Relaxed structures: Pnnm NiSb2(010) on P-3m1 HfS2(0001)

4 cells of NiSb2(010) on 7 of HfS2(0001), with [101] along [1-100]; the film is strained by +3.5% and −3.1% in the plane and +0.4% along its normal. The learned potential PET-MAD placed the film on the substrate, for up to three pairs of terminations. DFT then relaxed up to 6 Å on each side of the interface, with the rest of the substrate held and the rest of the film rigid, and the same atoms of each slab alone.

The interface (28 Hf, 16 Ni, 56 S and 32 Sb atoms), relaxed in r2SCAN+rVV10:
132
Lattice="0 6.287 0 -12.7044 -3.1435 0 0 0 48" pbc="T T F"
S -10.891 -2.104 6.727
S -9.076 1.04 6.727
S -5.446 1.04 6.727
S -1.817 1.04 6.727
S -7.261 4.183 6.727
S -3.631 4.183 6.727
S -0.002 4.183 6.727
Hf -10.895 -0.014 8.163
Hf -7.265 -0.014 8.163
Hf -3.635 -0.014 8.163
Hf -9.08 3.13 8.163
Hf -5.45 3.13 8.163
Hf -1.82 3.13 8.163
Hf -0.005 6.273 8.163
S -9.078 -1.055 9.597
S -5.448 -1.055 9.597
S -10.893 2.088 9.597
S -7.263 2.088 9.597
S -3.633 2.088 9.597
S -0.003 2.088 9.597
S -1.818 5.232 9.597
S -10.889 -2.096 12.608
S -9.075 1.048 12.608
S -5.445 1.048 12.608
S -1.815 1.048 12.608
S -7.26 4.191 12.608
S -3.63 4.191 12.608
S 0 4.191 12.608
Hf -10.889 0 14.044
Hf -7.26 0 14.044
Hf -3.63 0 14.044
Hf 0 0 14.044
Hf -9.075 3.143 14.044
Hf -5.445 3.143 14.044
Hf -1.815 3.143 14.044
S -9.075 -1.048 15.48
S -5.445 -1.048 15.48
S -10.889 2.096 15.48
S -7.26 2.096 15.48
S -3.63 2.096 15.48
S 0 2.096 15.48
S -1.815 5.239 15.48
S -10.889 -2.096 18.493
S -9.075 1.048 18.493
S -5.445 1.048 18.493
S -1.815 1.048 18.493
S -7.26 4.191 18.493
S -3.63 4.191 18.493
S 0 4.191 18.493
Hf -10.889 0 19.929
Hf -7.26 0 19.929
Hf -3.63 0 19.929
Hf 0 0 19.929
Hf -9.075 3.143 19.929
Hf -5.445 3.143 19.929
Hf -1.815 3.143 19.929
S -9.075 -1.048 21.365
S -5.445 -1.048 21.365
S -10.889 2.096 21.365
S -7.26 2.096 21.365
S -3.63 2.096 21.365
S 0 2.096 21.365
S -1.815 5.239 21.365
S -10.89 -2.084 24.302
S -9.08 1.059 24.301
S -5.458 1.055 24.294
S -1.817 1.055 24.29
S -7.274 4.194 24.309
S -3.632 4.189 24.293
S -0.004 4.198 24.297
Hf -10.892 0.01 25.738
Hf -7.278 0.01 25.727
Hf -3.635 0.007 25.711
Hf -0.009 0.007 25.717
Hf -5.455 3.142 25.725
Hf -9.086 3.156 25.741
Hf -1.822 3.155 25.723
S -9.081 -1.036 27.206
S -5.443 -1.034 27.157
S -10.9 2.106 27.173
S -7.269 2.1 27.196
S -3.642 2.094 27.163
S -0.005 2.104 27.172
S -1.824 5.246 27.187
Sb -12.019 -2.428 30.137
Sb -8.848 1.484 30.126
Sb -2.481 3.089 30.11
Sb -5.673 -0.852 30.168
Ni -7.937 -0.594 31.16
Ni -1.572 1 31.155
Ni -11.108 1.771 31.168
Ni -4.749 3.352 31.158
Sb -10.411 -0.597 31.731
Sb -4.037 1.007 31.731
Sb -7.238 3.317 31.728
Sb -0.886 4.915 31.733
Sb -7.097 0.344 33.278
Sb -0.746 1.926 33.279
Sb -10.272 2.71 33.278
Sb -3.923 4.281 33.284
Ni -11.032 -1.301 34.165
Ni -4.678 0.275 34.163
Ni -7.857 2.622 34.162
Ni -1.505 4.203 34.168
Sb -8.599 -1.366 35.033
Sb -2.248 0.21 35.035
Sb -11.777 0.994 35.034
Sb -5.425 2.567 35.036
Sb -11.778 -2.156 36.411
Sb -5.426 -0.585 36.411
Sb -8.602 1.773 36.411
Sb -2.25 3.345 36.411
Ni -7.857 -0.511 37.289
Ni -1.505 1.06 37.289
Ni -11.033 1.846 37.289
Ni -4.681 3.418 37.289
Sb -10.286 -0.436 38.142
Sb -3.933 1.136 38.142
Sb -7.109 3.494 38.142
Sb -0.757 5.065 38.142
Sb -7.223 0.207 39.728
Sb -0.871 1.779 39.728
Sb -10.399 2.565 39.728
Sb -4.047 4.137 39.728
Ni -11.076 -1.333 40.28
Ni -4.723 0.239 40.28
Ni -7.9 2.597 40.28
Ni -1.547 4.168 40.28
Sb -8.809 -1.607 41.368
Sb -2.457 -0.035 41.368
Sb -11.985 0.751 41.368
Sb -5.633 2.322 41.368

The strained slab of Pnnm NiSb2(010) alone (16 Ni and 32 Sb atoms), relaxed in r2SCAN+rVV10:
48
Lattice="0 6.287 0 -12.7044 -3.1435 0 0 0 25.6" pbc="T T F"
Sb -12.018 -2.42 7.176
Sb -5.665 -0.849 7.176
Sb -8.841 1.509 7.176
Sb -2.489 3.081 7.175
Ni -7.938 -0.58 8.229
Ni -1.586 0.992 8.229
Ni -11.114 1.778 8.229
Ni -4.762 3.349 8.229
Sb -10.428 -0.595 8.798
Sb -4.076 0.977 8.798
Sb -7.252 3.335 8.798
Sb -0.9 4.907 8.798
Sb -7.109 0.348 10.357
Sb -0.757 1.92 10.357
Sb -10.285 2.706 10.357
Sb -3.933 4.277 10.357
Ni -11.046 -1.308 11.242
Ni -4.693 0.264 11.243
Ni -7.869 2.621 11.242
Ni -1.517 4.193 11.243
Sb -8.613 -1.37 12.112
Sb -2.26 0.202 12.112
Sb -11.789 0.988 12.112
Sb -5.436 2.559 12.112
Sb -11.793 -2.166 13.49
Sb -5.441 -0.594 13.49
Sb -8.617 1.763 13.49
Sb -2.265 3.335 13.49
Ni -7.873 -0.521 14.368
Ni -1.521 1.051 14.368
Ni -11.049 1.837 14.368
Ni -4.697 3.408 14.368
Sb -10.301 -0.445 15.221
Sb -3.949 1.126 15.221
Sb -7.125 3.484 15.221
Sb -0.773 5.056 15.221
Sb -7.239 0.198 16.807
Sb -0.886 1.769 16.807
Sb -10.415 2.555 16.807
Sb -4.062 4.127 16.807
Ni -11.091 -1.343 17.359
Ni -4.739 0.229 17.359
Ni -7.915 2.587 17.359
Ni -1.563 4.159 17.359
Sb -8.824 -1.617 18.447
Sb -2.472 -0.045 18.447
Sb -12 0.741 18.447
Sb -5.648 2.313 18.447
